Relaxed structures from a DFT study of SiMe3F adsorbed on bare anatase TiO2(101)

They can include metastable forms and reference structures, such as a clean host or a free molecule. Learned potentials proposed many of the starting structures, and made any amorphous part.

A slab (C3FH9O96SiTi48), relaxed in r2SCAN+rVV10 with the first 36 atoms held:
158
Lattice="11.3252 0 0 0 10.2475 0 0 0 34" pbc="T T F"
O 3.773 1.525 5
O 7.548 1.525 5
O 11.323 1.525 5
O 1.885 6.649 5
O 5.661 6.649 5
O 9.436 6.649 5
O 1.886 3.627 5.66
O 5.661 3.627 5.66
O 9.436 3.627 5.66
O 3.773 8.751 5.66
O 7.548 8.751 5.66
O 11.323 8.751 5.66
Ti 3.774 3.12 5.878
Ti 7.549 3.12 5.878
Ti 11.324 3.12 5.878
Ti 1.886 8.243 5.878
Ti 5.661 8.243 5.878
Ti 9.436 8.243 5.878
Ti 3.773 0.345 6.408
Ti 7.548 0.345 6.408
Ti 11.323 0.345 6.408
O 3.773 5.083 6.402
O 7.548 5.083 6.402
O 11.323 5.083 6.402
Ti 1.885 5.469 6.408
Ti 5.66 5.469 6.408
Ti 9.435 5.469 6.408
O 1.886 10.207 6.402
O 5.661 10.207 6.402
O 9.436 10.207 6.402
O 3.773 2.171 7.378
O 7.549 2.171 7.378
O 11.324 2.171 7.378
O 1.886 7.295 7.378
O 5.661 7.295 7.378
O 9.436 7.295 7.378
O 1.886 5.042 8.45
O 5.661 5.041 8.449
O 9.435 5.042 8.451
O 3.773 10.162 8.451
O 7.549 10.163 8.452
O 11.323 10.16 8.456
Ti 3.774 1.669 9.321
Ti 7.549 1.668 9.322
Ti 11.323 1.66 9.321
Ti 1.885 6.795 9.32
Ti 5.661 6.794 9.321
Ti 9.436 6.793 9.321
O 1.885 2.067 9.371
O 5.661 2.068 9.369
O 9.437 2.067 9.372
O 3.773 7.194 9.37
O 7.548 7.194 9.37
O 11.323 7.193 9.371
O 3.773 3.565 9.938
O 7.549 3.564 9.94
O 11.323 3.564 9.937
O 1.885 8.688 9.948
O 5.661 8.688 9.948
O 9.436 8.687 9.949
Ti 1.883 3.948 9.986
Ti 9.438 3.949 9.989
Ti 5.661 3.95 9.986
Ti 3.773 9.075 9.992
Ti 7.549 9.075 9.993
Ti 11.323 9.071 10.006
O 3.775 0.608 10.844
O 7.548 0.609 10.845
O 11.322 0.604 10.848
O 1.882 5.734 10.844
O 5.661 5.731 10.842
O 9.439 5.733 10.845
O 1.883 3.529 11.949
O 5.661 3.528 11.956
O 9.437 3.528 11.955
O 11.324 8.641 11.98
O 3.768 8.65 11.962
O 7.553 8.652 11.963
Ti 3.775 0.185 12.815
Ti 7.548 0.186 12.816
Ti 11.321 0.171 12.817
Ti 1.883 5.317 12.803
Ti 5.661 5.312 12.809
Ti 9.436 5.313 12.81
O 1.885 0.568 12.857
O 5.661 0.57 12.861
O 9.436 0.568 12.862
O 3.772 5.702 12.856
O 7.548 5.7 12.858
O 11.323 5.697 12.872
O 3.774 2.067 13.427
O 7.548 2.067 13.431
O 11.322 2.066 13.427
O 5.661 7.194 13.425
Ti 1.882 2.46 13.464
Ti 5.661 2.47 13.479
Ti 9.438 2.466 13.476
O 1.885 7.185 13.462
O 9.435 7.187 13.454
Ti 3.774 7.592 13.486
Ti 7.547 7.592 13.486
Ti 11.322 7.585 13.533
O 1.894 4.216 14.336
O 5.659 4.222 14.346
O 9.427 4.218 14.343
O 3.772 9.349 14.355
O 7.549 9.349 14.356
O 11.324 9.349 14.366
O 1.883 1.97 15.411
O 5.661 1.97 15.429
O 9.438 1.972 15.424
O 3.81 7.104 15.43
O 7.526 7.102 15.43
O 11.31 7.098 15.482
Ti 1.876 3.82 16.346
Ti 5.66 3.795 16.393
Ti 9.44 3.813 16.377
O 3.777 4.189 16.38
O 7.542 4.187 16.379
O 11.32 4.205 16.355
Ti 0 8.917 16.408
Ti 3.77 8.928 16.398
Ti 7.551 8.927 16.399
O 1.886 9.321 16.393
O 5.659 9.317 16.404
O 9.436 9.318 16.404
Ti 1.882 1.037 16.916
Ti 5.661 1.023 16.928
Ti 9.441 1.034 16.927
Ti 3.783 6.144 16.921
Ti 7.54 6.146 16.923
Ti 11.318 6.144 17.026
O 1.901 5.658 17.084
O 9.415 5.651 17.125
O 0.001 0.531 17.162
O 3.77 0.525 17.158
O 7.549 0.525 17.158
O 5.661 5.633 17.172
O 1.877 2.646 17.783
O 5.655 2.622 17.808
O 9.446 2.637 17.798
O 3.758 7.745 17.807
O 7.55 7.746 17.806
O 0.012 7.782 17.842
F 0.036 5.246 19.039
H 3 4.346 19.397
H 2.872 6.094 19.776
H 0.619 2.497 20.003
C 2.648 5.082 20.124
Si 0.833 4.885 20.444
C 0.324 3.152 20.824
H 10.566 3.08 20.942
H 3.209 4.924 21.05
H 0.413 7.154 21.289
C 0.199 6.143 21.645
H 0.794 2.791 21.742
H 10.444 6.054 21.775
H 0.667 6.024 22.624

A slab (C3FH9O96SiTi48), relaxed in r2SCAN+rVV10 with the first 36 atoms held:
158
Lattice="11.3252 0 0 0 10.2475 0 0 0 34" pbc="T T F"
O 3.773 1.525 5
O 7.548 1.525 5
O 11.323 1.525 5
O 1.885 6.649 5
O 5.661 6.649 5
O 9.436 6.649 5
O 1.886 3.627 5.66
O 5.661 3.627 5.66
O 9.436 3.627 5.66
O 3.773 8.751 5.66
O 7.548 8.751 5.66
O 11.323 8.751 5.66
Ti 3.774 3.12 5.878
Ti 7.549 3.12 5.878
Ti 11.324 3.12 5.878
Ti 1.886 8.243 5.878
Ti 5.661 8.243 5.878
Ti 9.436 8.243 5.878
Ti 3.773 0.345 6.408
Ti 7.548 0.345 6.408
Ti 11.323 0.345 6.408
O 3.773 5.083 6.402
O 7.548 5.083 6.402
O 11.323 5.083 6.402
Ti 1.885 5.469 6.408
Ti 5.66 5.469 6.408
Ti 9.435 5.469 6.408
O 1.886 10.207 6.402
O 5.661 10.207 6.402
O 9.436 10.207 6.402
O 3.773 2.171 7.378
O 7.549 2.171 7.378
O 11.324 2.171 7.378
O 1.886 7.295 7.378
O 5.661 7.295 7.378
O 9.436 7.295 7.378
O 7.548 10.165 8.449
O 11.323 10.166 8.45
O 1.886 5.037 8.456
O 5.66 5.039 8.452
O 9.436 5.039 8.451
O 3.774 10.165 8.451
Ti -0.001 1.671 9.32
Ti 3.773 1.67 9.321
Ti 7.548 1.671 9.321
Ti 1.887 6.784 9.321
Ti 5.661 6.792 9.322
Ti 9.435 6.793 9.322
O 1.886 2.07 9.372
O 5.661 2.071 9.37
O 9.436 2.071 9.37
O -0.001 7.191 9.371
O 3.773 7.191 9.371
O 7.548 7.192 9.369
O -0.001 3.564 9.948
O 3.773 3.564 9.949
O 7.548 3.564 9.947
O 1.886 8.688 9.937
O 5.66 8.688 9.94
O 9.436 8.688 9.939
Ti 1.886 3.947 10.006
Ti 5.66 3.951 9.992
Ti 9.436 3.951 9.991
Ti 0.001 9.072 9.985
Ti 3.771 9.073 9.989
Ti 7.548 9.074 9.986
O 0.002 0.611 10.844
O 3.77 0.609 10.845
O 7.549 0.608 10.842
O 1.887 5.728 10.848
O 5.662 5.732 10.845
O 9.434 5.732 10.844
O 0.001 8.652 11.949
O 1.886 3.517 11.98
O 5.656 3.528 11.963
O 9.441 3.527 11.962
O 3.772 8.652 11.955
O 7.548 8.652 11.956
Ti 0 0.194 12.803
Ti 3.773 0.189 12.81
Ti 7.548 0.188 12.809
Ti 1.888 5.295 12.817
Ti 5.661 5.31 12.816
Ti 9.434 5.309 12.815
O 1.886 0.574 12.873
O 5.661 0.576 12.858
O 9.437 0.578 12.856
O -0.001 5.692 12.857
O 3.773 5.692 12.862
O 7.548 5.694 12.862
O 7.548 2.07 13.425
O 1.887 7.19 13.427
O 5.661 7.191 13.431
O 9.435 7.19 13.427
O -0.001 2.061 13.462
O 3.774 2.063 13.454
Ti 1.887 2.461 13.533
Ti 5.662 2.468 13.486
Ti 9.435 2.468 13.486
Ti 0.002 7.584 13.464
Ti 3.771 7.589 13.476
Ti 7.548 7.593 13.479
O 3.782 9.342 14.343
O 7.55 9.346 14.346
O 11.315 9.339 14.336
O 1.885 4.225 14.366
O 5.66 4.225 14.356
O 9.437 4.226 14.355
O 5.683 1.978 15.43
O 9.4 1.98 15.43
O 0 7.093 15.411
O 3.771 7.095 15.424
O 7.548 7.094 15.429
O 1.899 1.974 15.482
Ti 0.009 8.944 16.346
Ti 1.884 3.793 16.407
Ti 5.658 3.804 16.399
Ti 9.439 3.804 16.398
O 3.772 4.194 16.404
O 7.549 4.193 16.403
O 11.322 4.197 16.393
Ti 3.77 8.937 16.377
Ti 7.549 8.919 16.393
O 1.889 9.329 16.355
O 5.666 9.311 16.379
O 9.432 9.312 16.38
Ti 5.669 1.022 16.923
Ti 9.426 1.021 16.921
Ti 7.548 6.146 16.928
Ti 0.001 6.16 16.916
Ti 3.768 6.157 16.927
Ti 1.891 1.021 17.026
O 3.794 0.528 17.125
O 11.308 0.534 17.084
O 7.548 0.509 17.172
O 5.66 5.648 17.158
O 9.439 5.649 17.158
O 1.883 5.655 17.161
O 5.659 2.622 17.806
O 9.451 2.622 17.807
O 1.872 2.658 17.842
O 7.554 7.746 17.808
O 0.008 7.769 17.782
O 3.763 7.761 17.798
F 1.846 0.121 19.038
H 10.21 9.453 19.395
H 10.33 0.954 19.78
H 1.278 7.613 19.995
C 10.559 10.189 20.124
Si 1.051 10 20.442
C 1.569 8.268 20.818
H 2.652 8.202 20.937
H 10.001 10.025 21.05
H 1.449 2.019 21.3
C 1.677 1.009 21.648
H 1.101 7.902 21.735
H 2.758 0.931 21.773
H 1.214 0.878 22.629

A slab (C3FH9O96SiTi48), relaxed in r2SCAN+rVV10 with the first 36 atoms held:
158
Lattice="11.3252 0 0 0 10.2475 0 0 0 34" pbc="T T F"
O 3.773 1.525 5
O 7.548 1.525 5
O 11.323 1.525 5
O 1.885 6.649 5
O 5.661 6.649 5
O 9.436 6.649 5
O 1.886 3.627 5.66
O 5.661 3.627 5.66
O 9.436 3.627 5.66
O 3.773 8.751 5.66
O 7.548 8.751 5.66
O 11.323 8.751 5.66
Ti 3.774 3.12 5.878
Ti 7.549 3.12 5.878
Ti 11.324 3.12 5.878
Ti 1.886 8.243 5.878
Ti 5.661 8.243 5.878
Ti 9.436 8.243 5.878
Ti 3.773 0.345 6.408
Ti 7.548 0.345 6.408
Ti 11.323 0.345 6.408
O 3.773 5.083 6.402
O 7.548 5.083 6.402
O 11.323 5.083 6.402
Ti 1.885 5.469 6.408
Ti 5.66 5.469 6.408
Ti 9.435 5.469 6.408
O 1.886 10.207 6.402
O 5.661 10.207 6.402
O 9.436 10.207 6.402
O 3.773 2.171 7.378
O 7.549 2.171 7.378
O 11.324 2.171 7.378
O 1.886 7.295 7.378
O 5.661 7.295 7.378
O 9.436 7.295 7.378
O 3.773 10.166 8.45
O 7.549 10.165 8.449
O 1.885 5.037 8.456
O 5.66 5.039 8.451
O 9.436 5.039 8.452
O 11.323 10.165 8.451
Ti 3.772 1.671 9.32
Ti 7.549 1.671 9.321
Ti 11.324 1.67 9.321
Ti 1.885 6.784 9.321
Ti 5.661 6.793 9.322
Ti 9.436 6.792 9.322
O 1.886 2.07 9.372
O 5.661 2.07 9.37
O 9.436 2.071 9.371
O -0.001 7.191 9.371
O 3.772 7.191 9.371
O 7.549 7.192 9.369
O 3.773 3.564 9.948
O 7.548 3.564 9.947
O 11.324 3.564 9.949
O 1.885 8.688 9.937
O 5.661 8.688 9.939
O 9.436 8.688 9.94
Ti 1.885 3.947 10.006
Ti 5.661 3.951 9.991
Ti 9.436 3.951 9.992
Ti 0 9.073 9.989
Ti 3.771 9.071 9.985
Ti 7.549 9.074 9.986
O 0.001 0.609 10.845
O 3.77 0.61 10.844
O 7.548 0.608 10.841
O 1.885 5.727 10.848
O 5.663 5.732 10.844
O 9.435 5.732 10.845
O 3.771 8.652 11.949
O 1.886 3.517 11.98
O 5.655 3.527 11.962
O 9.441 3.528 11.963
O 0 8.652 11.955
O 7.549 8.651 11.956
Ti -0.001 0.189 12.81
Ti 3.771 0.194 12.803
Ti 7.549 0.188 12.809
Ti 1.884 5.294 12.817
Ti 5.663 5.309 12.815
Ti 9.436 5.309 12.816
O 1.886 0.574 12.873
O 5.66 0.578 12.856
O 9.436 0.576 12.858
O -0.001 5.692 12.862
O 3.772 5.691 12.857
O 7.549 5.694 12.862
O 7.549 2.07 13.425
O 1.885 7.19 13.427
O 5.662 7.19 13.427
O 9.436 7.19 13.431
O 3.773 2.061 13.462
O 11.323 2.063 13.454
Ti 1.884 2.461 13.533
Ti 5.662 2.468 13.485
Ti 9.435 2.468 13.486
Ti 0.001 7.589 13.476
Ti 3.77 7.584 13.464
Ti 7.549 7.593 13.479
O 3.782 9.339 14.336
O 7.547 9.346 14.346
O 11.314 9.342 14.343
O 1.886 4.225 14.366
O 5.66 4.226 14.355
O 9.437 4.225 14.356
O 5.698 1.98 15.43
O 9.414 1.978 15.43
O 0 7.095 15.424
O 3.772 7.093 15.411
O 7.548 7.094 15.429
O 1.872 1.974 15.482
Ti 3.763 8.944 16.346
Ti 1.887 3.793 16.407
Ti 5.658 3.804 16.398
Ti 9.439 3.803 16.399
O -0.001 4.194 16.404
O 3.775 4.197 16.393
O 7.547 4.193 16.403
Ti 0.002 8.937 16.377
Ti 7.548 8.919 16.393
O 1.883 9.329 16.354
O 5.665 9.312 16.38
O 9.431 9.311 16.379
Ti 5.671 1.021 16.921
Ti 9.428 1.022 16.924
Ti 7.549 6.146 16.928
Ti 0.004 6.157 16.927
Ti 3.771 6.16 16.916
Ti 1.881 1.021 17.026
O 3.789 0.535 17.082
O 11.303 0.527 17.126
O 7.549 0.508 17.172
O 5.658 5.649 17.159
O 9.437 5.648 17.158
O 1.889 5.655 17.161
O 5.646 2.622 17.807
O 9.438 2.622 17.806
O 1.9 2.658 17.842
O 7.543 7.746 17.808
O 0.009 7.761 17.798
O 3.763 7.77 17.782
F 1.929 0.12 19.038
H 4.894 9.454 19.386
H 4.773 0.957 19.766
H 2.501 7.615 20.003
C 4.546 10.192 20.113
Si 2.731 10.004 20.439
C 2.215 8.274 20.825
H 1.132 8.209 20.951
H 5.108 10.032 21.038
H 2.336 2.027 21.287
C 2.11 1.019 21.642
H 2.688 7.912 21.741
H 1.029 0.942 21.773
H 2.578 0.894 22.622

A slab (C3FH9O96SiTi48), relaxed in r2SCAN+rVV10 with the first 36 atoms held:
158
Lattice="11.3252 0 0 0 10.2475 0 0 0 34" pbc="T T F"
O 3.773 1.525 5
O 7.548 1.525 5
O 11.323 1.525 5
O 1.885 6.649 5
O 5.661 6.649 5
O 9.436 6.649 5
O 1.886 3.627 5.66
O 5.661 3.627 5.66
O 9.436 3.627 5.66
O 3.773 8.751 5.66
O 7.548 8.751 5.66
O 11.323 8.751 5.66
Ti 3.774 3.12 5.878
Ti 7.549 3.12 5.878
Ti 11.324 3.12 5.878
Ti 1.886 8.243 5.878
Ti 5.661 8.243 5.878
Ti 9.436 8.243 5.878
Ti 3.773 0.345 6.408
Ti 7.548 0.345 6.408
Ti 11.323 0.345 6.408
O 3.773 5.083 6.402
O 7.548 5.083 6.402
O 11.323 5.083 6.402
Ti 1.885 5.469 6.408
Ti 5.66 5.469 6.408
Ti 9.435 5.469 6.408
O 1.886 10.207 6.402
O 5.661 10.207 6.402
O 9.436 10.207 6.402
O 3.773 2.171 7.378
O 7.549 2.171 7.378
O 11.324 2.171 7.378
O 1.886 7.295 7.378
O 5.661 7.295 7.378
O 9.436 7.295 7.378
O 7.548 10.164 8.449
O 1.886 5.037 8.456
O 5.66 5.039 8.451
O 9.437 5.039 8.451
O 3.774 10.165 8.451
O 11.324 10.165 8.451
Ti -0.001 1.67 9.321
Ti 3.773 1.67 9.321
Ti 7.549 1.67 9.321
Ti 1.886 6.785 9.321
Ti 5.661 6.793 9.322
Ti 9.437 6.793 9.322
O 1.886 2.069 9.372
O 5.661 2.07 9.37
O 9.436 2.07 9.37
O 0 7.191 9.371
O 3.773 7.191 9.371
O 7.549 7.192 9.369
O -0.001 3.564 9.947
O 3.773 3.564 9.947
O 7.549 3.564 9.946
O 1.886 8.688 9.939
O 5.661 8.688 9.94
O 9.437 8.688 9.94
Ti 1.886 3.947 10.004
Ti 5.661 3.951 9.991
Ti 9.437 3.951 9.991
Ti 0.001 9.073 9.988
Ti 3.772 9.073 9.988
Ti 7.549 9.074 9.986
O 0.002 0.609 10.845
O 3.771 0.609 10.845
O 7.549 0.607 10.842
O 1.886 5.728 10.849
O 5.662 5.732 10.844
O 9.436 5.732 10.844
O 1.886 3.518 11.978
O 5.656 3.528 11.96
O 9.442 3.528 11.96
O 7.549 8.65 11.956
O 0 8.651 11.954
O 3.772 8.651 11.954
Ti 0 0.188 12.809
Ti 3.773 0.188 12.81
Ti 7.549 0.186 12.808
Ti 1.886 5.295 12.816
Ti 5.661 5.31 12.815
Ti 9.437 5.31 12.815
O 1.887 0.572 12.871
O 5.661 0.575 12.857
O 9.437 0.575 12.857
O 0 5.692 12.861
O 3.773 5.692 12.861
O 7.549 5.694 12.86
O 7.549 2.069 13.422
O 1.887 7.189 13.43
O 5.662 7.189 13.431
O 9.437 7.189 13.431
O 3.774 2.062 13.454
O 11.324 2.062 13.454
Ti 1.887 2.459 13.526
Ti 5.662 2.467 13.482
Ti 9.436 2.467 13.482
Ti 0.002 7.588 13.474
Ti 3.771 7.588 13.475
Ti 7.549 7.592 13.478
O 3.781 9.34 14.344
O 7.549 9.344 14.346
O 11.318 9.34 14.343
O 1.887 4.222 14.365
O 5.66 4.224 14.354
O 9.438 4.224 14.354
O 5.69 1.977 15.425
O 9.408 1.977 15.425
O 0.002 7.093 15.422
O 3.771 7.093 15.422
O 7.549 7.09 15.429
O 1.887 1.968 15.474
Ti 1.887 3.789 16.399
Ti 5.659 3.8 16.395
Ti 9.44 3.8 16.396
O -0.001 4.19 16.398
O 3.774 4.189 16.399
O 7.549 4.188 16.4
Ti 0.002 8.933 16.374
Ti 3.772 8.933 16.375
Ti 7.549 8.914 16.391
O 1.887 9.326 16.363
O 5.667 9.307 16.377
O 9.431 9.307 16.377
Ti 5.671 1.019 16.916
Ti 9.427 1.018 16.916
Ti 7.549 6.142 16.928
Ti 0.003 6.154 16.925
Ti 3.769 6.154 16.925
Ti 1.886 1.007 17.011
O 3.797 0.528 17.113
O 11.302 0.528 17.111
O 7.549 0.505 17.17
O 1.886 5.647 17.159
O 5.66 5.642 17.157
O 9.438 5.642 17.158
O 5.655 2.617 17.804
O 9.446 2.617 17.804
O 1.886 2.65 17.835
O 7.549 7.741 17.806
O 0.002 7.758 17.794
O 3.771 7.758 17.795
F 1.885 0.135 19.03
H 0.298 2.51 19.94
H 3.483 2.51 19.926
Si 1.893 0.748 20.569
H 4.328 1.104 20.582
H 10.781 1.104 20.601
C 0.338 1.739 20.712
C 3.447 1.74 20.699
H 1.02 8.867 21.439
H 2.786 8.876 21.438
C 1.9 9.483 21.635
H 0.274 2.227 21.688
H 3.519 2.228 21.674
H 1.9 9.746 22.695

A slab (C3FH9O96SiTi48), relaxed in r2SCAN+rVV10 with the first 36 atoms held:
158
Lattice="11.3252 0 0 0 10.2475 0 0 0 34" pbc="T T F"
O 3.773 1.525 5
O 7.548 1.525 5
O 11.323 1.525 5
O 1.885 6.649 5
O 5.661 6.649 5
O 9.436 6.649 5
O 1.886 3.627 5.66
O 5.661 3.627 5.66
O 9.436 3.627 5.66
O 3.773 8.751 5.66
O 7.548 8.751 5.66
O 11.323 8.751 5.66
Ti 3.774 3.12 5.878
Ti 7.549 3.12 5.878
Ti 11.324 3.12 5.878
Ti 1.886 8.243 5.878
Ti 5.661 8.243 5.878
Ti 9.436 8.243 5.878
Ti 3.773 0.345 6.408
Ti 7.548 0.345 6.408
Ti 11.323 0.345 6.408
O 3.773 5.083 6.402
O 7.548 5.083 6.402
O 11.323 5.083 6.402
Ti 1.885 5.469 6.408
Ti 5.66 5.469 6.408
Ti 9.435 5.469 6.408
O 1.886 10.207 6.402
O 5.661 10.207 6.402
O 9.436 10.207 6.402
O 3.773 2.171 7.378
O 7.549 2.171 7.378
O 11.324 2.171 7.378
O 1.886 7.295 7.378
O 5.661 7.295 7.378
O 9.436 7.295 7.378
O 9.435 5.042 8.449
O 1.886 5.041 8.451
O 5.66 5.041 8.45
O 3.773 10.163 8.453
O 7.548 10.162 8.454
O 11.323 10.162 8.453
Ti 3.773 1.668 9.322
Ti 7.547 1.666 9.321
Ti 11.324 1.666 9.321
Ti 1.886 6.794 9.321
Ti 5.66 6.794 9.321
Ti 9.436 6.795 9.32
O 1.885 2.068 9.371
O 5.661 2.068 9.371
O 9.436 2.067 9.371
O 3.773 7.194 9.37
O 7.548 7.194 9.37
O 11.323 7.194 9.37
O 3.773 3.565 9.941
O 7.548 3.564 9.939
O 11.323 3.564 9.939
O 1.885 8.688 9.948
O 5.66 8.688 9.948
O 9.436 8.688 9.948
Ti 9.436 3.948 9.986
Ti 1.885 3.95 9.989
Ti 5.661 3.95 9.989
Ti 3.773 9.075 9.994
Ti 7.548 9.073 9.997
Ti 11.324 9.073 9.997
O 0 0.606 10.846
O 3.773 0.609 10.845
O 7.546 0.606 10.846
O 1.885 5.733 10.844
O 5.661 5.733 10.844
O 9.435 5.734 10.843
O 1.885 3.529 11.957
O 5.661 3.529 11.957
O 9.435 3.529 11.95
O 7.549 8.646 11.97
O 11.321 8.646 11.969
O 3.772 8.651 11.964
Ti -0.001 0.181 12.815
Ti 3.772 0.186 12.816
Ti 7.545 0.181 12.815
Ti 1.885 5.313 12.81
Ti 5.66 5.313 12.81
Ti 9.435 5.318 12.803
O 1.885 0.571 12.863
O 5.66 0.571 12.862
O 9.435 0.569 12.857
O 3.772 5.701 12.859
O 7.548 5.701 12.862
O 11.322 5.701 12.862
O 3.772 2.068 13.432
O 7.547 2.067 13.429
O 11.323 2.067 13.429
O 1.885 7.191 13.443
O 5.659 7.191 13.444
Ti 1.885 2.469 13.481
Ti 5.66 2.468 13.48
Ti 9.435 2.462 13.467
O 9.435 7.187 13.457
Ti 3.773 7.593 13.491
Ti 7.546 7.59 13.505
Ti 11.324 7.59 13.504
O 1.886 4.223 14.347
O 5.657 4.223 14.346
O 9.435 4.22 14.336
O 3.772 9.349 14.356
O 7.548 9.348 14.358
O 11.322 9.348 14.358
O 1.886 1.975 15.429
O 5.658 1.975 15.428
O 9.435 1.974 15.413
O 3.771 7.102 15.437
O 0.015 7.098 15.454
O 7.53 7.098 15.454
Ti 9.433 3.823 16.348
Ti 1.883 3.811 16.386
Ti 5.658 3.811 16.386
O 3.771 4.197 16.38
O 7.544 4.204 16.37
O 11.324 4.203 16.371
Ti 3.771 8.933 16.401
Ti 7.548 8.932 16.399
Ti 11.32 8.931 16.399
O 1.885 9.324 16.398
O 5.66 9.324 16.398
O 9.435 9.327 16.389
Ti 1.884 1.034 16.932
Ti 5.661 1.034 16.932
Ti 9.435 1.04 16.919
Ti 3.772 6.154 16.937
Ti 0.002 6.153 16.969
Ti 7.541 6.153 16.969
O 9.434 5.658 17.108
O 3.772 0.531 17.158
O 7.55 0.534 17.154
O 11.319 0.533 17.154
O 1.89 5.645 17.163
O 5.652 5.646 17.161
O 1.874 2.638 17.802
O 5.669 2.639 17.801
O 9.434 2.651 17.781
O 3.772 7.756 17.809
O 7.554 7.772 17.817
O 11.315 7.772 17.818
H 7.77 4.33 18.946
H 11.082 4.323 18.972
H 7.908 6.041 19.542
H 10.928 6.034 19.556
C 7.865 4.982 19.82
C 10.966 4.978 19.841
H 9.382 2.103 20.408
H 6.968 4.84 20.426
H 0.525 4.841 20.468
Si 9.408 4.527 20.766
C 9.395 2.751 21.287
H 8.514 2.523 21.889
H 10.28 2.505 21.877
F 9.402 5.434 22.094

A slab (C3FH9O96SiTi48), relaxed in r2SCAN+rVV10 with the first 36 atoms held:
158
Lattice="11.3252 0 0 0 10.2475 0 0 0 34" pbc="T T F"
O 3.773 1.525 5
O 7.548 1.525 5
O 11.323 1.525 5
O 1.885 6.649 5
O 5.661 6.649 5
O 9.436 6.649 5
O 1.886 3.627 5.66
O 5.661 3.627 5.66
O 9.436 3.627 5.66
O 3.773 8.751 5.66
O 7.548 8.751 5.66
O 11.323 8.751 5.66
Ti 3.774 3.12 5.878
Ti 7.549 3.12 5.878
Ti 11.324 3.12 5.878
Ti 1.886 8.243 5.878
Ti 5.661 8.243 5.878
Ti 9.436 8.243 5.878
Ti 3.773 0.345 6.408
Ti 7.548 0.345 6.408
Ti 11.323 0.345 6.408
O 3.773 5.083 6.402
O 7.548 5.083 6.402
O 11.323 5.083 6.402
Ti 1.885 5.469 6.408
Ti 5.66 5.469 6.408
Ti 9.435 5.469 6.408
O 1.886 10.207 6.402
O 5.661 10.207 6.402
O 9.436 10.207 6.402
O 3.773 2.171 7.378
O 7.549 2.171 7.378
O 11.324 2.171 7.378
O 1.886 7.295 7.378
O 5.661 7.295 7.378
O 9.436 7.295 7.378
O 7.548 10.166 8.447
O 1.884 5.033 8.467
O 5.657 5.039 8.451
O 9.438 5.039 8.451
O 3.774 10.167 8.453
O 11.324 10.168 8.45
Ti 3.772 1.669 9.32
Ti 7.548 1.673 9.319
Ti 11.323 1.673 9.319
Ti 1.887 6.775 9.312
Ti 5.66 6.795 9.32
Ti 9.438 6.794 9.321
O 1.885 2.073 9.373
O 5.659 2.072 9.37
O 9.436 2.073 9.37
O 0.003 7.189 9.373
O 3.771 7.189 9.373
O 7.549 7.193 9.368
O 7.548 3.566 9.949
O 1.887 8.688 9.932
O 5.66 8.689 9.936
O 9.438 8.689 9.935
O -0.001 3.564 9.958
O 3.771 3.564 9.954
Ti 1.886 3.935 10.035
Ti 5.659 3.951 9.992
Ti 9.436 3.954 9.994
Ti 0.006 9.072 9.987
Ti 3.768 9.072 9.993
Ti 7.549 9.073 9.983
O 0.008 0.616 10.845
O 3.76 0.615 10.847
O 7.549 0.611 10.837
O 5.664 5.735 10.842
O 9.436 5.735 10.842
O 1.892 5.729 10.855
O 0.006 8.664 11.946
O 7.548 8.659 11.948
O 1.885 3.518 12.018
O 5.644 3.531 11.959
O 9.443 3.535 11.965
O 3.77 8.66 11.955
Ti 3.771 0.2 12.808
Ti 7.547 0.198 12.801
Ti 11.319 0.204 12.802
Ti 1.891 5.292 12.789
Ti 5.664 5.321 12.807
Ti 9.44 5.32 12.814
O 1.883 0.592 12.899
O 5.656 0.588 12.851
O 9.437 0.59 12.854
O 0.007 5.7 12.852
O 3.772 5.695 12.867
O 7.552 5.698 12.861
O 7.547 2.081 13.409
O 1.89 7.2 13.429
O 5.664 7.198 13.416
O 9.438 7.202 13.409
O 3.769 2.066 13.493
O 11.32 2.067 13.486
Ti 5.661 2.476 13.483
Ti 9.432 2.481 13.492
Ti 0.011 7.591 13.461
Ti 3.768 7.593 13.48
Ti 7.552 7.601 13.472
Ti 1.882 2.434 13.627
O 5.671 4.235 14.346
O 3.776 9.353 14.336
O 7.548 9.356 14.333
O 11.318 9.351 14.33
O 9.46 4.243 14.357
O 1.883 4.26 14.391
O 5.709 1.994 15.424
O 9.367 2.006 15.429
O 3.798 7.119 15.427
O 7.553 7.108 15.421
O 11.301 7.116 15.398
O 1.866 2.055 15.579
Ti 1.907 3.844 16.302
Ti 11.293 8.972 16.34
O 5.67 9.332 16.347
Ti 5.668 3.833 16.373
Ti 9.446 3.82 16.402
O 0.013 4.193 16.446
O 3.788 4.243 16.362
O 7.556 4.215 16.389
Ti 7.541 8.928 16.384
Ti 3.797 8.962 16.36
O 9.417 9.323 16.357
O 1.889 9.399 16.361
Ti 9.409 1.045 16.92
Ti 5.679 1.051 16.925
Ti 0.002 6.191 16.907
Ti 3.779 6.19 16.946
Ti 7.556 6.163 16.925
O 11.269 0.57 17.039
O 3.818 0.547 17.121
O 1.883 5.707 17.075
O 7.54 0.514 17.185
Ti 1.889 0.897 17.201
O 5.674 5.668 17.154
O 9.442 5.666 17.153
O 9.434 2.64 17.808
O 5.649 2.66 17.793
O 0.005 7.796 17.761
O 3.774 7.808 17.786
O 7.544 7.766 17.798
O 2.08 2.783 17.968
F 1.738 0.36 18.904
H 4.16 4.848 19.095
H 2.608 5.728 19.371
Si 2.369 3.206 19.587
C 3.221 4.875 19.664
H 0.018 3.942 19.845
H 4.506 2.039 19.92
C 3.544 2.044 20.436
H 0.236 2.28 20.381
C 0.693 3.272 20.384
H 3.175 1.025 20.516
H 3.53 5.052 20.698
H 3.722 2.43 21.445
H 0.756 3.616 21.419
